Relaxed structures from a DFT study of the reaction Cl* + H* → HCl(g) (recombinative desorption) at neighbouring atoms of two dimers in one row (Si-Cl and Si-H) on otherwise H-covered Si(001)-2×1, with one Ge atom just under the site

They can include metastable forms and reference structures, such as a clean host or a free molecule. Learned potentials proposed many of the starting structures, and made any amorphous part.

A slab (ClGeH47Si111), relaxed in r2SCAN+rVV10 with the first 64 atoms held:
160
Lattice="15.3748 0 0 0 15.3748 0 0 0 22.5" pbc="T T F"
H 1.922 0.789 6
H 5.766 0.789 6
H 9.609 0.789 6
H 13.453 0.789 6
H 1.922 3.055 6
H 5.766 3.055 6
H 9.609 3.055 6
H 13.453 3.055 6
H 1.922 4.633 6
H 5.766 4.633 6
H 9.609 4.633 6
H 13.453 4.633 6
H 1.922 6.899 6
H 5.766 6.899 6
H 9.609 6.899 6
H 13.453 6.899 6
H 1.922 8.476 6
H 5.766 8.476 6
H 9.609 8.476 6
H 13.453 8.476 6
H 1.922 10.742 6
H 5.766 10.742 6
H 9.609 10.742 6
H 13.453 10.742 6
H 1.922 12.32 6
H 5.766 12.32 6
H 9.609 12.32 6
H 13.453 12.32 6
H 1.922 14.586 6
H 5.766 14.586 6
H 9.609 14.586 6
H 13.453 14.586 6
Si 1.922 1.922 6.968
Si 5.766 1.922 6.968
Si 9.609 1.922 6.968
Si 13.453 1.922 6.968
Si 1.922 5.766 6.968
Si 5.766 5.766 6.968
Si 9.609 5.766 6.968
Si 13.453 5.766 6.968
Si 1.922 9.609 6.968
Si 5.766 9.609 6.968
Si 9.609 9.609 6.968
Si 13.453 9.609 6.968
Si 1.922 13.453 6.968
Si 5.766 13.453 6.968
Si 9.609 13.453 6.968
Si 13.453 13.453 6.968
Si 0 1.922 8.327
Si 3.844 1.922 8.327
Si 7.687 1.922 8.327
Si 11.531 1.922 8.327
Si 0 5.766 8.327
Si 3.844 5.766 8.327
Si 7.687 5.766 8.327
Si 11.531 5.766 8.327
Si 0 9.609 8.327
Si 3.844 9.609 8.327
Si 7.687 9.609 8.327
Si 11.531 9.609 8.327
Si 0 13.453 8.327
Si 3.844 13.453 8.327
Si 7.687 13.453 8.327
Si 11.531 13.453 8.327
Si 3.878 0 9.685
Si 7.655 0 9.685
Si 11.565 0 9.684
Si 15.343 0 9.684
Si 3.873 3.842 9.682
Si 7.654 3.845 9.686
Si 11.564 3.843 9.684
Si 15.341 3.843 9.684
Si 3.873 7.688 9.682
Si 7.654 7.687 9.685
Si 11.566 7.688 9.683
Si 15.341 7.688 9.684
Si 3.876 11.531 9.684
Si 7.655 11.531 9.685
Si 11.565 11.531 9.684
Si 15.343 11.531 9.683
Si 1.923 0 10.958
Si 9.61 0.001 10.959
Si 1.92 3.843 10.958
Si 9.61 3.844 10.96
Si 1.92 7.688 10.958
Si 9.612 7.687 10.957
Si 1.922 11.531 10.959
Si 9.61 11.53 10.959
Si 5.767 0.001 11.128
Si 13.454 -0.001 11.124
Si 5.761 3.839 11.122
Si 13.453 3.843 11.126
Si 5.761 7.69 11.123
Si 13.453 7.687 11.127
Si 5.765 11.532 11.126
Si 13.455 11.532 11.124
Si 1.923 1.922 12.274
Si 9.611 1.923 12.278
Si 1.914 5.765 12.273
Si 9.626 5.768 12.271
Si 1.923 9.609 12.275
Si 9.616 9.606 12.276
Si 1.923 13.453 12.274
Si 9.611 13.453 12.274
Si 5.767 1.923 12.532
Si 13.455 1.92 12.526
Si 5.731 5.764 12.511
Si 13.455 5.765 12.529
Si 5.76 9.61 12.527
Si 13.459 9.612 12.525
Si 5.766 13.453 12.529
Si 13.455 13.453 12.526
Si 0.11 1.921 13.767
Si 3.734 1.922 13.769
Si 7.8 1.917 13.774
Si 11.427 1.92 13.768
Si 0.107 5.766 13.77
Si 3.72 5.766 13.769
Ge 7.773 5.757 13.789
Si 11.428 5.764 13.772
Si 0.112 9.61 13.768
Si 3.733 9.609 13.772
Si 7.794 9.628 13.762
Si 11.432 9.613 13.768
Si 0.111 13.453 13.768
Si 3.735 13.453 13.769
Si 7.799 13.452 13.767
Si 11.424 13.453 13.766
Si 0.718 0 14.987
Si 3.126 0 14.988
Si 0.714 3.842 14.988
Si 3.122 3.843 14.99
Si 8.423 3.812 15.021
Si 10.828 3.838 14.995
Si 0.717 7.688 14.988
Si 3.125 7.688 14.993
Si 8.427 7.722 14.98
Si 10.835 7.693 14.99
Si 0.719 11.531 14.988
Si 3.127 11.532 14.99
Si 8.41 11.537 14.992
Si 10.818 11.533 14.989
Si 8.408 15.369 14.988
Si 10.817 15.373 14.988
H 0.182 0 16.381
H 3.662 0 16.382
H 0.176 3.841 16.381
H 3.659 3.846 16.383
H 7.891 3.809 16.414
H 11.377 3.84 16.382
H 0.178 7.689 16.381
H 3.662 7.684 16.385
H 11.343 7.693 16.393
H 0.182 11.531 16.381
H 3.662 11.532 16.383
H 7.869 11.531 16.383
H 11.355 11.533 16.382
H 7.873 15.369 16.382
H 11.354 15.372 16.381
Cl 7.677 7.741 16.924

A slab (GeH46Si111), relaxed in r2SCAN+rVV10 with the first 64 atoms held:
158
Lattice="15.3748 0 0 0 15.3748 0 0 0 22.5" pbc="T T F"
H 1.922 0.789 6
H 5.766 0.789 6
H 9.609 0.789 6
H 13.453 0.789 6
H 1.922 3.055 6
H 5.766 3.055 6
H 9.609 3.055 6
H 13.453 3.055 6
H 1.922 4.633 6
H 5.766 4.633 6
H 9.609 4.633 6
H 13.453 4.633 6
H 1.922 6.899 6
H 5.766 6.899 6
H 9.609 6.899 6
H 13.453 6.899 6
H 1.922 8.476 6
H 5.766 8.476 6
H 9.609 8.476 6
H 13.453 8.476 6
H 1.922 10.742 6
H 5.766 10.742 6
H 9.609 10.742 6
H 13.453 10.742 6
H 1.922 12.32 6
H 5.766 12.32 6
H 9.609 12.32 6
H 13.453 12.32 6
H 1.922 14.586 6
H 5.766 14.586 6
H 9.609 14.586 6
H 13.453 14.586 6
Si 1.922 1.922 6.968
Si 5.766 1.922 6.968
Si 9.609 1.922 6.968
Si 13.453 1.922 6.968
Si 1.922 5.766 6.968
Si 5.766 5.766 6.968
Si 9.609 5.766 6.968
Si 13.453 5.766 6.968
Si 1.922 9.609 6.968
Si 5.766 9.609 6.968
Si 9.609 9.609 6.968
Si 13.453 9.609 6.968
Si 1.922 13.453 6.968
Si 5.766 13.453 6.968
Si 9.609 13.453 6.968
Si 13.453 13.453 6.968
Si 0 1.922 8.327
Si 3.844 1.922 8.327
Si 7.687 1.922 8.327
Si 11.531 1.922 8.327
Si 0 5.766 8.327
Si 3.844 5.766 8.327
Si 7.687 5.766 8.327
Si 11.531 5.766 8.327
Si 0 9.609 8.327
Si 3.844 9.609 8.327
Si 7.687 9.609 8.327
Si 11.531 9.609 8.327
Si 0 13.453 8.327
Si 3.844 13.453 8.327
Si 7.687 13.453 8.327
Si 11.531 13.453 8.327
Si 3.882 0 9.687
Si 7.656 0.001 9.685
Si 11.568 0.002 9.68
Si 15.343 0 9.684
Si 3.869 3.841 9.676
Si 7.653 3.844 9.681
Si 11.572 3.843 9.677
Si 15.344 3.843 9.68
Si 3.877 7.692 9.683
Si 7.659 7.689 9.687
Si 11.57 7.69 9.681
Si 15.343 7.689 9.682
Si 3.871 11.533 9.682
Si 7.65 11.527 9.691
Si 11.546 11.521 9.702
Si 15.337 11.533 9.682
Si 9.615 3.82 10.943
Si 9.615 15.362 10.95
Si 1.924 0 10.957
Si 1.92 3.843 10.957
Si 1.922 7.692 10.958
Si 9.619 7.691 10.96
Si 1.917 11.537 10.956
Si 9.585 11.508 10.998
Si 5.756 3.835 11.11
Si 13.459 3.84 11.121
Si 5.767 7.708 11.125
Si 13.457 7.696 11.127
Si 5.755 11.548 11.125
Si 13.451 11.539 11.124
Si 5.771 15.373 11.133
Si 13.455 15.371 11.124
Si 9.654 5.753 12.235
Si 1.924 1.922 12.273
Si 9.615 1.909 12.271
Si 1.916 5.768 12.269
Si 1.92 9.615 12.272
Si 1.924 13.455 12.277
Si 9.6 13.451 12.278
Si 9.616 9.563 12.354
Si 5.768 1.927 12.529
Si 13.457 1.919 12.522
Si 5.711 5.767 12.482
Si 13.471 5.765 12.514
Si 5.753 9.632 12.532
Si 13.463 9.623 12.526
Si 5.787 13.458 12.544
Si 13.442 13.455 12.534
Ge 7.758 5.746 13.733
Si 11.448 5.76 13.75
Si 0.111 1.921 13.765
Si 3.736 1.922 13.767
Si 7.804 1.924 13.767
Si 11.429 1.912 13.762
Si 0.113 5.767 13.768
Si 3.719 5.768 13.767
Si 0.113 9.618 13.769
Si 3.725 9.622 13.77
Si 11.464 9.667 13.803
Si 7.819 13.416 13.787
Si 11.409 13.441 13.769
Si 0.106 13.456 13.765
Si 3.742 13.456 13.765
Si 7.726 9.819 13.858
Si 8.523 7.802 14.592
Si 10.879 7.708 14.947
Si 0.719 0 14.986
Si 3.128 0 14.987
Si 0.716 3.843 14.986
Si 3.124 3.842 14.986
Si 8.444 3.828 15.002
Si 10.845 3.843 14.98
Si 0.718 7.693 14.985
Si 3.126 7.695 14.984
Si 0.717 11.539 14.99
Si 3.125 11.542 14.993
Si 10.744 11.556 15.02
Si 8.397 15.368 14.977
Si 10.806 15.37 14.983
Si 8.316 11.617 15.25
H 0.183 0.004 16.379
H 3.662 0.004 16.381
H 7.871 0.013 16.375
H 11.347 0.004 16.375
H 0.18 3.845 16.379
H 3.661 3.851 16.379
H 7.898 3.861 16.389
H 11.383 3.855 16.372
H 11.222 7.647 16.398
H 0.184 7.689 16.379
H 3.663 7.688 16.377
H 0.177 11.535 16.381
H 3.662 11.535 16.385
H 11.395 11.564 16.365

A slab (GeH46Si111), relaxed in r2SCAN+rVV10 with the first 64 atoms held:
158
Lattice="15.3748 0 0 0 15.3748 0 0 0 22.5" pbc="T T F"
H 1.922 0.789 6
H 5.766 0.789 6
H 9.609 0.789 6
H 13.453 0.789 6
H 1.922 3.055 6
H 5.766 3.055 6
H 9.609 3.055 6
H 13.453 3.055 6
H 1.922 4.633 6
H 5.766 4.633 6
H 9.609 4.633 6
H 13.453 4.633 6
H 1.922 6.899 6
H 5.766 6.899 6
H 9.609 6.899 6
H 13.453 6.899 6
H 1.922 8.476 6
H 5.766 8.476 6
H 9.609 8.476 6
H 13.453 8.476 6
H 1.922 10.742 6
H 5.766 10.742 6
H 9.609 10.742 6
H 13.453 10.742 6
H 1.922 12.32 6
H 5.766 12.32 6
H 9.609 12.32 6
H 13.453 12.32 6
H 1.922 14.586 6
H 5.766 14.586 6
H 9.609 14.586 6
H 13.453 14.586 6
Si 1.922 1.922 6.968
Si 5.766 1.922 6.968
Si 9.609 1.922 6.968
Si 13.453 1.922 6.968
Si 1.922 5.766 6.968
Si 5.766 5.766 6.968
Si 9.609 5.766 6.968
Si 13.453 5.766 6.968
Si 1.922 9.609 6.968
Si 5.766 9.609 6.968
Si 9.609 9.609 6.968
Si 13.453 9.609 6.968
Si 1.922 13.453 6.968
Si 5.766 13.453 6.968
Si 9.609 13.453 6.968
Si 13.453 13.453 6.968
Si 0 1.922 8.327
Si 3.844 1.922 8.327
Si 7.687 1.922 8.327
Si 11.531 1.922 8.327
Si 0 5.766 8.327
Si 3.844 5.766 8.327
Si 7.687 5.766 8.327
Si 11.531 5.766 8.327
Si 0 9.609 8.327
Si 3.844 9.609 8.327
Si 7.687 9.609 8.327
Si 11.531 9.609 8.327
Si 0 13.453 8.327
Si 3.844 13.453 8.327
Si 7.687 13.453 8.327
Si 11.531 13.453 8.327
Si 3.873 0.001 9.678
Si 7.654 0.001 9.68
Si 11.574 0 9.677
Si 15.347 0.001 9.68
Si 3.877 3.842 9.685
Si 7.654 3.844 9.685
Si 11.566 3.842 9.681
Si 15.34 3.843 9.684
Si 3.868 7.686 9.681
Si 7.649 7.691 9.692
Si 11.546 7.698 9.703
Si 15.336 7.686 9.683
Si 3.881 11.527 9.685
Si 7.66 11.528 9.686
Si 11.573 11.528 9.68
Si 15.347 11.53 9.682
Si 9.615 0.026 10.941
Si 1.924 0 10.958
Si 1.921 3.843 10.957
Si 9.612 3.856 10.952
Si 1.915 7.682 10.956
Si 9.585 7.71 11
Si 1.926 11.527 10.958
Si 9.621 11.527 10.956
Si 5.761 0.007 11.114
Si 13.462 0.003 11.119
Si 5.765 3.842 11.128
Si 13.453 3.847 11.126
Si 5.751 7.672 11.123
Si 13.45 7.68 11.127
Si 5.772 11.512 11.128
Si 13.461 11.524 11.123
Si 9.643 13.465 12.236
Si 1.924 1.922 12.273
Si 9.614 1.934 12.272
Si 1.912 5.763 12.275
Si 9.615 5.767 12.276
Si 1.921 9.604 12.272
Si 1.927 13.451 12.271
Si 9.62 9.656 12.353
Si 5.768 1.917 12.529
Si 13.458 1.921 12.522
Si 5.753 5.758 12.529
Si 13.44 5.763 12.537
Si 5.754 9.586 12.533
Si 13.467 9.601 12.525
Si 5.742 13.452 12.495
Si 13.476 13.454 12.511
Si 7.781 13.472 13.697
Si 11.45 13.46 13.742
Si 0.111 1.92 13.766
Si 3.736 1.922 13.768
Si 7.803 1.901 13.767
Si 11.43 1.926 13.762
Si 0.101 5.762 13.768
Si 3.726 5.762 13.764
Ge 7.795 5.795 13.813
Si 11.41 5.776 13.776
Si 0.115 9.603 13.77
Si 3.726 9.596 13.771
Si 11.469 9.56 13.801
Si 0.119 13.451 13.766
Si 3.735 13.451 13.769
Si 7.729 9.425 13.861
Si 8.522 11.454 14.559
Si 10.873 11.52 14.942
Si 0.72 -0.001 14.986
Si 3.129 0 14.987
Si 0.715 3.841 14.987
Si 3.123 3.842 14.987
Si 8.41 3.806 15.006
Si 10.816 3.84 14.988
Si 0.714 7.68 14.991
Si 3.121 7.677 14.994
Si 10.764 7.673 15.024
Si 0.723 11.527 14.985
Si 3.132 11.525 14.985
Si 8.43 15.347 14.975
Si 10.834 15.368 14.975
Si 8.337 7.645 15.275
H 0.178 3.836 16.38
H 3.659 3.843 16.38
H 7.891 3.782 16.406
H 11.368 3.831 16.376
H 0.173 7.686 16.383
H 3.66 7.68 16.385
H 11.422 7.664 16.365
H 0.189 11.531 16.379
H 3.666 11.529 16.379
H 11.209 11.583 16.394
H 7.878 15.31 16.361
H 0.184 15.37 16.379
H 3.665 15.372 16.38
H 11.362 15.354 16.371

A slab (GeH46Si111), relaxed in r2SCAN+rVV10 with the first 64 atoms held:
158
Lattice="15.3748 0 0 0 15.3748 0 0 0 22.5" pbc="T T F"
H 1.922 0.789 6
H 5.766 0.789 6
H 9.609 0.789 6
H 13.453 0.789 6
H 1.922 3.055 6
H 5.766 3.055 6
H 9.609 3.055 6
H 13.453 3.055 6
H 1.922 4.633 6
H 5.766 4.633 6
H 9.609 4.633 6
H 13.453 4.633 6
H 1.922 6.899 6
H 5.766 6.899 6
H 9.609 6.899 6
H 13.453 6.899 6
H 1.922 8.476 6
H 5.766 8.476 6
H 9.609 8.476 6
H 13.453 8.476 6
H 1.922 10.742 6
H 5.766 10.742 6
H 9.609 10.742 6
H 13.453 10.742 6
H 1.922 12.32 6
H 5.766 12.32 6
H 9.609 12.32 6
H 13.453 12.32 6
H 1.922 14.586 6
H 5.766 14.586 6
H 9.609 14.586 6
H 13.453 14.586 6
Si 1.922 1.922 6.968
Si 5.766 1.922 6.968
Si 9.609 1.922 6.968
Si 13.453 1.922 6.968
Si 1.922 5.766 6.968
Si 5.766 5.766 6.968
Si 9.609 5.766 6.968
Si 13.453 5.766 6.968
Si 1.922 9.609 6.968
Si 5.766 9.609 6.968
Si 9.609 9.609 6.968
Si 13.453 9.609 6.968
Si 1.922 13.453 6.968
Si 5.766 13.453 6.968
Si 9.609 13.453 6.968
Si 13.453 13.453 6.968
Si 0 1.922 8.327
Si 3.844 1.922 8.327
Si 7.687 1.922 8.327
Si 11.531 1.922 8.327
Si 0 5.766 8.327
Si 3.844 5.766 8.327
Si 7.687 5.766 8.327
Si 11.531 5.766 8.327
Si 0 9.609 8.327
Si 3.844 9.609 8.327
Si 7.687 9.609 8.327
Si 11.531 9.609 8.327
Si 0 13.453 8.327
Si 3.844 13.453 8.327
Si 7.687 13.453 8.327
Si 11.531 13.453 8.327
Si 3.878 0.001 9.684
Si 7.656 0 9.684
Si 11.567 0 9.681
Si 15.344 0 9.682
Si 3.874 3.842 9.682
Si 7.655 3.844 9.685
Si 11.566 3.843 9.682
Si 15.341 3.843 9.683
Si 3.873 7.688 9.682
Si 7.656 7.687 9.688
Si 11.56 7.689 9.687
Si 15.34 7.687 9.683
Si 3.877 11.531 9.684
Si 7.656 11.53 9.686
Si 11.561 11.53 9.687
Si 15.342 11.532 9.683
Si 1.923 0 10.958
Si 9.614 0.003 10.954
Si 1.92 3.843 10.957
Si 9.612 3.842 10.956
Si 1.919 7.688 10.957
Si 9.607 7.692 10.97
Si 1.922 11.531 10.958
Si 9.607 11.528 10.968
Si 5.766 0.002 11.125
Si 13.457 0 11.122
Si 5.761 3.839 11.122
Si 13.454 3.843 11.124
Si 5.761 7.689 11.123
Si 13.452 7.687 11.126
Si 5.766 11.531 11.127
Si 13.454 11.532 11.124
Si 1.923 1.922 12.274
Si 9.614 1.921 12.273
Si 1.912 5.765 12.272
Si 9.627 5.765 12.27
Si 1.92 9.609 12.273
Si 9.614 9.61 12.302
Si 1.923 13.453 12.274
Si 9.614 13.455 12.272
Si 5.767 1.922 12.531
Si 13.456 1.92 12.524
Si 5.73 5.764 12.511
Si 13.453 5.763 12.527
Si 5.757 9.608 12.53
Si 13.458 9.611 12.524
Si 5.762 13.454 12.524
Si 13.457 13.455 12.523
Si 0.11 1.921 13.766
Si 3.734 1.922 13.769
Si 7.802 1.913 13.767
Si 11.428 1.919 13.765
Si 0.105 5.765 13.768
Si 3.718 5.765 13.767
Ge 7.77 5.753 13.788
Si 11.428 5.762 13.77
Si 0.109 9.61 13.767
Si 3.729 9.609 13.77
Si 7.774 9.616 13.79
Si 11.44 9.612 13.778
Si 0.11 13.454 13.766
Si 3.734 13.453 13.768
Si 7.793 13.462 13.757
Si 11.428 13.457 13.763
Si 8.426 11.546 14.937
Si 0.718 0 14.987
Si 3.126 0 14.988
Si 10.817 -0.001 14.985
Si 0.713 3.842 14.987
Si 3.121 3.842 14.988
Si 8.423 3.805 15.014
Si 10.827 3.836 14.991
Si 0.712 7.688 14.987
Si 3.12 7.687 14.989
Si 8.435 7.709 14.973
Si 10.835 7.689 14.991
Si 0.717 11.532 14.987
Si 3.125 11.532 14.988
Si 10.824 11.538 14.985
Si 8.409 15.371 14.986
H 0.182 0 16.38
H 3.661 0 16.381
H 11.353 0 16.379
H 0.177 3.84 16.38
H 3.658 3.847 16.381
H 7.892 3.8 16.408
H 11.374 3.836 16.38
H 0.175 7.688 16.38
H 3.657 7.684 16.382
H 11.376 7.679 16.382
H 0.18 11.532 16.38
H 3.66 11.532 16.382
H 11.352 11.549 16.381
H 7.871 15.372 16.379

A slab (ClGeH47Si111), relaxed in r2SCAN+rVV10 with the first 64 atoms held:
160
Lattice="15.3748 0 0 0 15.3748 0 0 0 25" pbc="T T F"
H 1.922 0.789 6
H 5.766 0.789 6
H 9.609 0.789 6
H 13.453 0.789 6
H 1.922 3.055 6
H 5.766 3.055 6
H 9.609 3.055 6
H 13.453 3.055 6
H 1.922 4.633 6
H 5.766 4.633 6
H 9.609 4.633 6
H 13.453 4.633 6
H 1.922 6.899 6
H 5.766 6.899 6
H 9.609 6.899 6
H 13.453 6.899 6
H 1.922 8.476 6
H 5.766 8.476 6
H 9.609 8.476 6
H 13.453 8.476 6
H 1.922 10.742 6
H 5.766 10.742 6
H 9.609 10.742 6
H 13.453 10.742 6
H 1.922 12.32 6
H 5.766 12.32 6
H 9.609 12.32 6
H 13.453 12.32 6
H 1.922 14.586 6
H 5.766 14.586 6
H 9.609 14.586 6
H 13.453 14.586 6
Si 1.922 1.922 6.968
Si 5.766 1.922 6.968
Si 9.609 1.922 6.968
Si 13.453 1.922 6.968
Si 1.922 5.766 6.968
Si 5.766 5.766 6.968
Si 9.609 5.766 6.968
Si 13.453 5.766 6.968
Si 1.922 9.609 6.968
Si 5.766 9.609 6.968
Si 9.609 9.609 6.968
Si 13.453 9.609 6.968
Si 1.922 13.453 6.968
Si 5.766 13.453 6.968
Si 9.609 13.453 6.968
Si 13.453 13.453 6.968
Si 0 1.922 8.327
Si 3.844 1.922 8.327
Si 7.687 1.922 8.327
Si 11.531 1.922 8.327
Si 0 5.766 8.327
Si 3.844 5.766 8.327
Si 7.687 5.766 8.327
Si 11.531 5.766 8.327
Si 0 9.609 8.327
Si 3.844 9.609 8.327
Si 7.687 9.609 8.327
Si 11.531 9.609 8.327
Si 0 13.453 8.327
Si 3.844 13.453 8.327
Si 7.687 13.453 8.327
Si 11.531 13.453 8.327
Si 3.878 0 9.685
Si 7.655 0 9.685
Si 11.565 0 9.684
Si 15.343 0 9.684
Si 3.873 3.842 9.682
Si 7.654 3.845 9.686
Si 11.564 3.843 9.684
Si 15.341 3.843 9.684
Si 3.873 7.688 9.682
Si 7.654 7.687 9.685
Si 11.566 7.688 9.683
Si 15.341 7.688 9.684
Si 3.876 11.531 9.684
Si 7.655 11.531 9.685
Si 11.565 11.531 9.684
Si 15.343 11.531 9.683
Si 1.923 0 10.958
Si 9.61 0.001 10.959
Si 1.92 3.843 10.958
Si 9.61 3.844 10.96
Si 1.92 7.688 10.958
Si 9.612 7.687 10.957
Si 1.922 11.531 10.959
Si 9.61 11.53 10.959
Si 5.767 0.001 11.128
Si 13.454 -0.001 11.124
Si 5.76 3.839 11.122
Si 13.453 3.843 11.126
Si 5.761 7.69 11.123
Si 13.453 7.687 11.127
Si 5.765 11.532 11.126
Si 13.455 11.532 11.124
Si 1.923 1.922 12.274
Si 9.611 1.923 12.278
Si 1.914 5.765 12.273
Si 9.626 5.768 12.271
Si 1.923 9.609 12.275
Si 9.616 9.606 12.276
Si 1.923 13.453 12.274
Si 9.611 13.453 12.274
Si 5.767 1.923 12.532
Si 13.455 1.92 12.526
Si 5.731 5.764 12.511
Si 13.455 5.765 12.529
Si 5.76 9.61 12.527
Si 13.459 9.612 12.525
Si 5.766 13.453 12.529
Si 13.455 13.453 12.526
Si 0.11 1.921 13.767
Si 3.734 1.922 13.769
Si 7.8 1.917 13.773
Si 11.427 1.92 13.768
Si 0.107 5.766 13.77
Si 3.72 5.766 13.769
Ge 7.773 5.757 13.789
Si 11.428 5.764 13.772
Si 0.112 9.61 13.768
Si 3.733 9.609 13.772
Si 7.794 9.628 13.762
Si 11.432 9.613 13.768
Si 0.111 13.453 13.768
Si 3.735 13.453 13.769
Si 7.799 13.452 13.767
Si 11.424 13.453 13.766
Si 0.718 0 14.987
Si 3.126 0 14.988
Si 0.714 3.842 14.988
Si 3.122 3.843 14.99
Si 8.423 3.812 15.021
Si 10.828 3.838 14.995
Si 0.717 7.688 14.988
Si 3.125 7.688 14.992
Si 8.427 7.722 14.98
Si 10.835 7.693 14.99
Si 0.719 11.531 14.988
Si 3.127 11.532 14.99
Si 8.41 11.537 14.992
Si 10.818 11.533 14.989
Si 8.408 15.369 14.988
Si 10.817 15.373 14.988
H 0.182 -0.001 16.381
H 3.662 0 16.382
H 0.176 3.841 16.38
H 3.659 3.846 16.382
H 7.891 3.809 16.414
H 11.377 3.84 16.382
H 0.178 7.689 16.381
H 3.662 7.684 16.385
H 11.343 7.693 16.393
H 0.181 11.531 16.381
H 3.662 11.532 16.383
H 7.869 11.531 16.383
H 11.355 11.533 16.382
H 7.873 15.369 16.382
H 11.354 15.372 16.381
Cl 7.677 7.741 16.924

A slab (GeH46Si111), relaxed in r2SCAN+rVV10 with the first 64 atoms held:
158
Lattice="15.3748 0 0 0 15.3748 0 0 0 25" pbc="T T F"
H 1.922 0.789 6
H 5.766 0.789 6
H 9.609 0.789 6
H 13.453 0.789 6
H 1.922 3.055 6
H 5.766 3.055 6
H 9.609 3.055 6
H 13.453 3.055 6
H 1.922 4.633 6
H 5.766 4.633 6
H 9.609 4.633 6
H 13.453 4.633 6
H 1.922 6.899 6
H 5.766 6.899 6
H 9.609 6.899 6
H 13.453 6.899 6
H 1.922 8.476 6
H 5.766 8.476 6
H 9.609 8.476 6
H 13.453 8.476 6
H 1.922 10.742 6
H 5.766 10.742 6
H 9.609 10.742 6
H 13.453 10.742 6
H 1.922 12.32 6
H 5.766 12.32 6
H 9.609 12.32 6
H 13.453 12.32 6
H 1.922 14.586 6
H 5.766 14.586 6
H 9.609 14.586 6
H 13.453 14.586 6
Si 1.922 1.922 6.968
Si 5.766 1.922 6.968
Si 9.609 1.922 6.968
Si 13.453 1.922 6.968
Si 1.922 5.766 6.968
Si 5.766 5.766 6.968
Si 9.609 5.766 6.968
Si 13.453 5.766 6.968
Si 1.922 9.609 6.968
Si 5.766 9.609 6.968
Si 9.609 9.609 6.968
Si 13.453 9.609 6.968
Si 1.922 13.453 6.968
Si 5.766 13.453 6.968
Si 9.609 13.453 6.968
Si 13.453 13.453 6.968
Si 0 1.922 8.327
Si 3.844 1.922 8.327
Si 7.687 1.922 8.327
Si 11.531 1.922 8.327
Si 0 5.766 8.327
Si 3.844 5.766 8.327
Si 7.687 5.766 8.327
Si 11.531 5.766 8.327
Si 0 9.609 8.327
Si 3.844 9.609 8.327
Si 7.687 9.609 8.327
Si 11.531 9.609 8.327
Si 0 13.453 8.327
Si 3.844 13.453 8.327
Si 7.687 13.453 8.327
Si 11.531 13.453 8.327
Si 3.882 0 9.687
Si 7.656 0.001 9.685
Si 11.568 0.002 9.68
Si 15.343 0 9.684
Si 3.869 3.841 9.676
Si 7.653 3.844 9.681
Si 11.572 3.843 9.677
Si 15.344 3.843 9.68
Si 3.877 7.692 9.683
Si 7.659 7.689 9.687
Si 11.57 7.69 9.681
Si 15.343 7.689 9.682
Si 3.871 11.533 9.682
Si 7.65 11.527 9.691
Si 11.546 11.521 9.702
Si 15.337 11.533 9.682
Si 9.615 3.82 10.943
Si 9.615 15.362 10.95
Si 1.924 0 10.957
Si 1.92 3.843 10.957
Si 1.922 7.692 10.958
Si 9.619 7.691 10.96
Si 1.917 11.537 10.956
Si 9.585 11.507 10.998
Si 5.756 3.835 11.11
Si 13.459 3.84 11.121
Si 5.767 7.708 11.125
Si 13.457 7.696 11.127
Si 5.755 11.548 11.125
Si 13.451 11.539 11.124
Si 5.771 15.373 11.133
Si 13.455 15.371 11.124
Si 9.654 5.753 12.235
Si 1.924 1.922 12.273
Si 9.615 1.909 12.271
Si 1.916 5.768 12.269
Si 1.92 9.615 12.272
Si 1.924 13.455 12.277
Si 9.6 13.451 12.278
Si 9.616 9.563 12.354
Si 5.768 1.927 12.529
Si 13.457 1.919 12.522
Si 5.711 5.767 12.482
Si 13.471 5.765 12.514
Si 5.753 9.632 12.532
Si 13.463 9.623 12.526
Si 5.787 13.458 12.544
Si 13.442 13.455 12.534
Ge 7.758 5.746 13.733
Si 11.448 5.76 13.75
Si 0.111 1.921 13.765
Si 3.736 1.922 13.767
Si 7.804 1.924 13.767
Si 11.429 1.912 13.762
Si 0.113 5.767 13.768
Si 3.719 5.768 13.767
Si 0.113 9.618 13.769
Si 3.725 9.622 13.77
Si 11.464 9.667 13.803
Si 7.819 13.416 13.787
Si 11.409 13.441 13.769
Si 0.106 13.456 13.765
Si 3.742 13.456 13.765
Si 7.726 9.819 13.858
Si 8.523 7.802 14.592
Si 10.879 7.708 14.947
Si 0.719 0 14.986
Si 3.128 0 14.987
Si 0.716 3.843 14.986
Si 3.124 3.842 14.986
Si 8.444 3.828 15.002
Si 10.845 3.843 14.98
Si 0.718 7.693 14.985
Si 3.126 7.695 14.984
Si 0.717 11.539 14.99
Si 3.125 11.542 14.993
Si 10.744 11.556 15.02
Si 8.397 15.368 14.977
Si 10.806 15.37 14.983
Si 8.316 11.617 15.25
H 0.183 0.004 16.379
H 3.662 0.004 16.38
H 7.871 0.013 16.375
H 11.347 0.004 16.375
H 0.18 3.845 16.379
H 3.661 3.851 16.379
H 7.898 3.861 16.389
H 11.383 3.855 16.372
H 11.222 7.647 16.398
H 0.184 7.689 16.379
H 3.663 7.688 16.377
H 0.177 11.535 16.381
H 3.662 11.535 16.385
H 11.395 11.564 16.365
